Relaxed structures from a DFT study of SiH3SiH2SiH2 adsorbed on Si-terminated tetragonal WSi2(112)

They can include metastable forms and reference structures, such as a clean host or a free molecule. Learned potentials proposed many of the starting structures, and made any amorphous part.

A slab (H7Si63W24), relaxed in rev-vdW-DF2 with the first 48 atoms held:
94
Lattice="12.8777 0 0 -3.2607 9.6582 0 0 0 27.5" pbc="T T F"
Si 3.079 3.092 6
Si 9.518 3.092 6
Si -0.154 6.311 6
Si 6.285 6.311 6
Si 3.051 9.531 6
Si 9.49 9.531 6
Si 5.51 2.3 6.67
Si 11.949 2.3 6.67
Si 2.276 5.519 6.67
Si 8.715 5.519 6.67
Si -0.957 8.739 6.67
Si 5.482 8.739 6.67
W 1.479 1.485 7.322
W 7.918 1.485 7.322
W 4.685 4.705 7.322
W 11.124 4.705 7.322
W 1.451 7.924 7.322
W 7.89 7.924 7.322
Si 3.887 0.671 7.973
Si 10.326 0.671 7.973
Si 0.654 3.89 7.973
Si 7.093 3.89 7.973
Si 3.86 7.109 7.973
Si 10.299 7.109 7.973
Si 3.085 3.098 8.643
Si 9.524 3.098 8.643
Si -0.148 6.317 8.643
Si 6.29 6.317 8.643
Si 3.057 9.537 8.643
Si 9.496 9.537 8.643
W 5.493 2.283 9.294
W 11.932 2.283 9.294
W 2.26 5.503 9.294
W 8.699 5.503 9.294
W -0.973 8.722 9.294
W 5.465 8.722 9.294
Si 1.462 1.468 9.946
Si 7.901 1.468 9.946
Si 4.668 4.688 9.946
Si 11.107 4.688 9.946
Si 1.435 7.907 9.946
Si 7.874 7.907 9.946
Si 3.893 0.676 10.616
Si 10.332 0.676 10.616
Si 0.66 3.896 10.616
Si 7.099 3.896 10.616
Si 3.866 7.115 10.616
Si 10.304 7.115 10.616
W 3.08 3.09 11.272
W 9.512 3.095 11.267
W -0.159 6.309 11.272
W 6.285 6.311 11.274
W 3.051 9.53 11.274
W 9.496 9.525 11.263
Si 5.506 2.297 11.88
Si 11.949 2.299 11.876
Si 2.265 5.519 11.871
Si 8.707 5.519 11.879
Si -0.965 8.739 11.88
Si 5.481 8.737 11.88
Si 1.463 1.454 12.766
Si 7.911 1.452 12.77
Si 4.674 4.672 12.758
Si 11.106 4.673 12.755
Si 1.436 7.893 12.766
Si 7.869 7.907 12.781
W 3.921 0.702 13.178
W 10.355 0.697 13.16
W 0.682 3.921 13.183
W 7.123 3.922 13.187
W 3.884 7.138 13.165
W 10.322 7.138 13.18
Si 3.084 3.043 13.89
Si 9.524 3.041 13.883
Si -0.15 6.266 13.889
Si 6.269 6.285 13.884
Si 3.072 9.475 13.892
Si 9.492 9.492 13.881
Si 5.707 2.209 14.382
Si 12.084 2.236 14.368
Si 2.495 5.427 14.352
Si 8.896 5.441 14.38
Si -0.758 8.652 14.382
Si 5.664 8.652 14.492
H 1.859 8.239 16.421
H 4.823 5.568 16.787
Si 5.676 8.616 16.846
H 1.348 6.002 17.212
H 7.106 8.57 17.296
H 8.33 0.23 17.361
Si 2.155 7.233 17.489
Si 4.457 6.762 17.617
H 1.705 7.806 18.797
H 4.804 6.451 19.042

A slab (H7Si63W24), relaxed in rev-vdW-DF2 with the first 48 atoms held:
94
Lattice="12.8777 0 0 -3.2607 9.6582 0 0 0 27.5" pbc="T T F"
Si 3.079 3.092 6
Si 9.518 3.092 6
Si -0.154 6.311 6
Si 6.285 6.311 6
Si 3.051 9.531 6
Si 9.49 9.531 6
Si 5.51 2.3 6.67
Si 11.949 2.3 6.67
Si 2.276 5.519 6.67
Si 8.715 5.519 6.67
Si -0.957 8.739 6.67
Si 5.482 8.739 6.67
W 1.479 1.485 7.322
W 7.918 1.485 7.322
W 4.685 4.705 7.322
W 11.124 4.705 7.322
W 1.451 7.924 7.322
W 7.89 7.924 7.322
Si 3.887 0.671 7.973
Si 10.326 0.671 7.973
Si 0.654 3.89 7.973
Si 7.093 3.89 7.973
Si 3.86 7.109 7.973
Si 10.299 7.109 7.973
Si 3.085 3.098 8.643
Si 9.524 3.098 8.643
Si -0.148 6.317 8.643
Si 6.29 6.317 8.643
Si 3.057 9.537 8.643
Si 9.496 9.537 8.643
W 5.493 2.283 9.294
W 11.932 2.283 9.294
W 2.26 5.503 9.294
W 8.699 5.503 9.294
W -0.973 8.722 9.294
W 5.465 8.722 9.294
Si 1.462 1.468 9.946
Si 7.901 1.468 9.946
Si 4.668 4.688 9.946
Si 11.107 4.688 9.946
Si 1.435 7.907 9.946
Si 7.874 7.907 9.946
Si 3.893 0.676 10.616
Si 10.332 0.676 10.616
Si 0.66 3.896 10.616
Si 7.099 3.896 10.616
Si 3.866 7.115 10.616
Si 10.304 7.115 10.616
W 3.078 3.089 11.276
W 9.527 3.086 11.269
W -0.156 6.309 11.271
W 6.279 6.316 11.272
W 3.05 9.53 11.27
W 9.486 9.529 11.273
Si 5.506 2.298 11.88
Si 11.941 2.297 11.881
Si 2.273 5.517 11.875
Si 8.713 5.522 11.859
Si -0.965 8.739 11.877
Si 5.473 8.739 11.878
Si 1.466 1.454 12.763
Si 7.894 1.465 12.774
Si 4.677 4.669 12.773
Si 11.116 4.672 12.754
Si 1.437 7.891 12.757
Si 7.873 7.894 12.755
W 3.911 0.698 13.175
W 10.349 0.698 13.183
W 0.686 3.921 13.18
W 7.122 3.913 13.15
W 3.889 7.145 13.181
W 10.329 7.142 13.182
Si 3.102 3.038 13.896
Si 9.512 3.039 13.893
Si 6.29 6.248 13.894
Si -0.15 6.266 13.887
Si 3.04 9.498 13.878
Si 9.494 9.484 13.891
Si 8.891 5.427 14.327
Si -0.722 2.206 14.381
Si 2.475 5.433 14.368
Si 5.676 8.642 14.378
Si -0.741 8.65 14.372
Si 5.731 2.192 14.492
H 4.585 5.204 16.405
H 8.445 5.263 16.746
Si 5.792 2.296 16.841
H 7.172 1.895 17.278
H 4.807 1.37 17.488
Si 5.41 4.534 17.463
H 7.238 7.189 17.564
Si 7.419 5.717 17.755
H 4.639 4.615 18.747
H 7.988 5.465 19.114

A slab (H7Si63W24), relaxed in rev-vdW-DF2 with the first 48 atoms held:
94
Lattice="12.8777 0 0 -3.2607 9.6582 0 0 0 27.5" pbc="T T F"
Si 3.079 3.092 6
Si 9.518 3.092 6
Si -0.154 6.311 6
Si 6.285 6.311 6
Si 3.051 9.531 6
Si 9.49 9.531 6
Si 5.51 2.3 6.67
Si 11.949 2.3 6.67
Si 2.276 5.519 6.67
Si 8.715 5.519 6.67
Si -0.957 8.739 6.67
Si 5.482 8.739 6.67
W 1.479 1.485 7.322
W 7.918 1.485 7.322
W 4.685 4.705 7.322
W 11.124 4.705 7.322
W 1.451 7.924 7.322
W 7.89 7.924 7.322
Si 3.887 0.671 7.973
Si 10.326 0.671 7.973
Si 0.654 3.89 7.973
Si 7.093 3.89 7.973
Si 3.86 7.109 7.973
Si 10.299 7.109 7.973
Si 3.085 3.098 8.643
Si 9.524 3.098 8.643
Si -0.148 6.317 8.643
Si 6.29 6.317 8.643
Si 3.057 9.537 8.643
Si 9.496 9.537 8.643
W 5.493 2.283 9.294
W 11.932 2.283 9.294
W 2.26 5.503 9.294
W 8.699 5.503 9.294
W -0.973 8.722 9.294
W 5.465 8.722 9.294
Si 1.462 1.468 9.946
Si 7.901 1.468 9.946
Si 4.668 4.688 9.946
Si 11.107 4.688 9.946
Si 1.435 7.907 9.946
Si 7.874 7.907 9.946
Si 3.893 0.676 10.616
Si 10.332 0.676 10.616
Si 0.66 3.896 10.616
Si 7.099 3.896 10.616
Si 3.866 7.115 10.616
Si 10.304 7.115 10.616
W 3.085 3.087 11.262
W 9.517 3.092 11.272
W -0.159 6.315 11.266
W 6.284 6.308 11.271
W 3.047 9.529 11.272
W 9.491 9.531 11.276
Si 5.501 2.3 11.881
Si 11.946 2.3 11.88
Si 2.277 5.518 11.876
Si 8.712 5.517 11.879
Si -0.964 8.738 11.878
Si 5.474 8.735 11.871
Si 1.459 1.47 12.779
Si 7.899 1.457 12.763
Si 4.668 4.676 12.767
Si 11.115 4.672 12.776
Si 1.432 7.893 12.757
Si 7.876 7.895 12.769
W 3.911 0.699 13.18
W 10.347 0.698 13.162
W 0.684 3.916 13.159
W 7.125 3.921 13.179
W 3.887 7.14 13.183
W 10.328 7.142 13.185
Si 9.534 3.041 13.887
Si 3.081 3.057 13.879
Si -0.149 6.265 13.883
Si 6.289 6.276 13.886
Si 3.051 9.491 13.889
Si 9.474 9.515 13.889
Si 5.694 2.225 14.386
Si 2.398 5.465 14.37
Si 8.882 5.454 14.383
Si -0.797 8.675 14.38
Si 5.656 8.684 14.358
Si 12.096 2.239 14.492
H 8.286 8.264 16.393
H 8.866 1.523 16.804
Si 11.901 2.438 16.832
H -1.137 3.898 17.141
H 6.118 7.708 17.343
H 0.293 1.967 17.478
Si 7.34 8.557 17.517
Si 10.075 1.189 17.623
H 8.009 8.159 18.795
H 9.775 1.544 19.048

A slab (H7Si63W24), relaxed in rev-vdW-DF2 with the first 48 atoms held:
94
Lattice="12.8777 0 0 -3.2607 9.6582 0 0 0 27.5" pbc="T T F"
Si 3.079 3.092 6
Si 9.518 3.092 6
Si -0.154 6.311 6
Si 6.285 6.311 6
Si 3.051 9.531 6
Si 9.49 9.531 6
Si 5.51 2.3 6.67
Si 11.949 2.3 6.67
Si 2.276 5.519 6.67
Si 8.715 5.519 6.67
Si -0.957 8.739 6.67
Si 5.482 8.739 6.67
W 1.479 1.485 7.322
W 7.918 1.485 7.322
W 4.685 4.705 7.322
W 11.124 4.705 7.322
W 1.451 7.924 7.322
W 7.89 7.924 7.322
Si 3.887 0.671 7.973
Si 10.326 0.671 7.973
Si 0.654 3.89 7.973
Si 7.093 3.89 7.973
Si 3.86 7.109 7.973
Si 10.299 7.109 7.973
Si 3.085 3.098 8.643
Si 9.524 3.098 8.643
Si -0.148 6.317 8.643
Si 6.29 6.317 8.643
Si 3.057 9.537 8.643
Si 9.496 9.537 8.643
W 5.493 2.283 9.294
W 11.932 2.283 9.294
W 2.26 5.503 9.294
W 8.699 5.503 9.294
W -0.973 8.722 9.294
W 5.465 8.722 9.294
Si 1.462 1.468 9.946
Si 7.901 1.468 9.946
Si 4.668 4.688 9.946
Si 11.107 4.688 9.946
Si 1.435 7.907 9.946
Si 7.874 7.907 9.946
Si 3.893 0.676 10.616
Si 10.332 0.676 10.616
Si 0.66 3.896 10.616
Si 7.099 3.896 10.616
Si 3.866 7.115 10.616
Si 10.304 7.115 10.616
W 3.074 3.09 11.272
W 9.518 3.091 11.274
W -0.148 6.306 11.262
W 6.284 6.311 11.274
W 3.052 9.529 11.272
W 9.485 9.534 11.267
Si 5.499 2.3 11.871
Si 11.94 2.3 11.879
Si 2.268 5.519 11.88
Si 8.714 5.518 11.88
Si -0.956 8.737 11.876
Si 5.479 8.736 11.879
Si 1.461 1.454 12.755
Si 7.907 1.453 12.758
Si 4.668 4.674 12.767
Si 11.102 4.688 12.781
Si 1.435 7.893 12.765
Si 7.883 7.891 12.77
W 3.915 0.702 13.183
W 10.356 0.703 13.187
W 0.678 3.919 13.18
W 7.116 3.919 13.165
W 3.893 7.141 13.177
W 10.328 7.136 13.159
Si 3.082 3.047 13.889
Si 9.502 3.067 13.884
Si -0.153 6.273 13.881
Si 6.305 6.256 13.892
Si 3.057 9.483 13.889
Si 9.496 9.48 13.883
Si -0.748 2.221 14.379
Si 5.728 2.208 14.354
Si 2.475 5.433 14.382
Si 5.679 8.648 14.382
Si -0.822 8.676 14.368
Si 8.896 5.434 14.492
H 5.096 5.061 16.409
H 8.028 2.372 16.809
Si 8.903 5.415 16.846
H 4.555 2.842 17.23
H 10.332 5.368 17.299
H 8.3 6.695 17.348
Si 5.375 4.068 17.494
Si 7.671 3.575 17.631
H 4.929 4.665 18.791
H 8.016 3.27 19.057

A slab (H7Si63W24), relaxed in rev-vdW-DF2 with the first 48 atoms held:
94
Lattice="12.8777 0 0 -3.2607 9.6582 0 0 0 27.5" pbc="T T F"
Si 3.079 3.092 6
Si 9.518 3.092 6
Si -0.154 6.311 6
Si 6.285 6.311 6
Si 3.051 9.531 6
Si 9.49 9.531 6
Si 5.51 2.3 6.67
Si 11.949 2.3 6.67
Si 2.276 5.519 6.67
Si 8.715 5.519 6.67
Si -0.957 8.739 6.67
Si 5.482 8.739 6.67
W 1.479 1.485 7.322
W 7.918 1.485 7.322
W 4.685 4.705 7.322
W 11.124 4.705 7.322
W 1.451 7.924 7.322
W 7.89 7.924 7.322
Si 3.887 0.671 7.973
Si 10.326 0.671 7.973
Si 0.654 3.89 7.973
Si 7.093 3.89 7.973
Si 3.86 7.109 7.973
Si 10.299 7.109 7.973
Si 3.085 3.098 8.643
Si 9.524 3.098 8.643
Si -0.148 6.317 8.643
Si 6.29 6.317 8.643
Si 3.057 9.537 8.643
Si 9.496 9.537 8.643
W 5.493 2.283 9.294
W 11.932 2.283 9.294
W 2.26 5.503 9.294
W 8.699 5.503 9.294
W -0.973 8.722 9.294
W 5.465 8.722 9.294
Si 1.462 1.468 9.946
Si 7.901 1.468 9.946
Si 4.668 4.688 9.946
Si 11.107 4.688 9.946
Si 1.435 7.907 9.946
Si 7.874 7.907 9.946
Si 3.893 0.676 10.616
Si 10.332 0.676 10.616
Si 0.66 3.896 10.616
Si 7.099 3.896 10.616
Si 3.866 7.115 10.616
Si 10.304 7.115 10.616
W 3.078 3.091 11.274
W 9.524 3.087 11.262
W -0.154 6.309 11.272
W 6.279 6.315 11.267
W 3.052 9.53 11.274
W 9.486 9.529 11.272
Si 5.509 2.298 11.88
Si 11.94 2.3 11.88
Si 2.273 5.517 11.88
Si 8.716 5.518 11.876
Si -0.968 8.739 11.871
Si 5.474 8.739 11.879
Si 1.463 1.455 12.766
Si 7.896 1.468 12.781
Si 4.678 4.671 12.77
Si 11.107 4.673 12.765
Si 1.441 7.891 12.758
Si 7.872 7.892 12.755
W 3.911 0.699 13.165
W 10.35 0.7 13.18
W 0.687 3.922 13.178
W 7.122 3.917 13.159
W 3.889 7.142 13.187
W 10.327 7.141 13.183
Si 3.1 3.035 13.892
Si 9.52 3.053 13.881
Si -0.149 6.262 13.89
Si 6.291 6.26 13.884
Si 3.036 9.505 13.883
Si 9.494 9.485 13.889
Si -0.727 2.211 14.381
Si 2.477 5.426 14.381
Si 8.852 5.455 14.368
Si -0.736 8.645 14.353
Si 5.667 8.658 14.379
Si 5.695 2.212 14.492
H 1.902 1.835 16.413
Si 5.707 2.178 16.846
H 1.567 8.793 16.797
H -1.905 9.272 17.221
H 7.138 2.124 17.295
H 5.111 3.456 17.36
Si 2.179 0.835 17.492
Si 4.475 0.335 17.624
H 1.736 1.426 18.794
H 4.82 0.023 19.049
